Relaxed crystal structures

Sr3MoO6 (R-3), relaxed in r2SCAN+rVV10:
{"group": "R-3", "cell": {"a": 9.792, "c": 11.397}, "sites": [["Sr", "18f", 0.0411, 0.2702, 0.205], ["Mo", "3a", 0, 0, 0], ["Mo", "3b", 0, 0, 0.5], ["O", "18f", 0.0259, 0.1712, 0.9011], ["O", "18f", 0.0248, 0.1763, 0.4066]]}

Ca3MoO6 (R-3), relaxed in r2SCAN+rVV10:
{"group": "R-3", "cell": {"a": 9.317, "c": 10.89}, "sites": [["Ca", "18f", 0.0423, 0.2701, 0.2046], ["Mo", "3a", 0, 0, 0], ["Mo", "3b", 0, 0, 0.5], ["O", "18f", 0.0266, 0.178, 0.8958], ["O", "18f", 0.0263, 0.1852, 0.4034]]}

Ba3MoO6 (R-3), relaxed in r2SCAN+rVV10:
{"group": "R-3", "cell": {"a": 10.271, "c": 11.944}, "sites": [["Ba", "18f", 0.0401, 0.2697, 0.2065], ["Mo", "3a", 0, 0, 0], ["Mo", "3b", 0, 0, 0.5], ["O", "18f", 0.0249, 0.164, 0.9057], ["O", "18f", 0.021, 0.1671, 0.4101]]}

Sr3WO6 (R-3), relaxed in r2SCAN+rVV10:
{"group": "R-3", "cell": {"a": 9.802, "c": 11.428}, "sites": [["Sr", "18f", 0.0404, 0.27, 0.2059], ["W", "3a", 0, 0, 0], ["W", "3b", 0, 0, 0.5], ["O", "18f", 0.0256, 0.171, 0.901], ["O", "18f", 0.025, 0.1764, 0.4067]]}

Ca3TeO6 (R-3), relaxed in r2SCAN+rVV10:
{"group": "R-3", "cell": {"a": 9.362, "c": 10.977}, "sites": [["Ca", "18f", 0.0389, 0.2689, 0.2081], ["Te", "3a", 0, 0, 0], ["Te", "3b", 0, 0, 0.5], ["O", "18f", 0.026, 0.1768, 0.8954], ["O", "18f", 0.0281, 0.1861, 0.4043]]}

Ca3WO6 (R-3), relaxed in r2SCAN+rVV10:
{"group": "R-3", "cell": {"a": 9.33, "c": 10.921}, "sites": [["Ca", "18f", 0.0416, 0.2699, 0.2055], ["W", "3a", 0, 0, 0], ["W", "3b", 0, 0, 0.5], ["O", "18f", 0.0262, 0.1778, 0.8957], ["O", "18f", 0.0267, 0.1854, 0.4035]]}
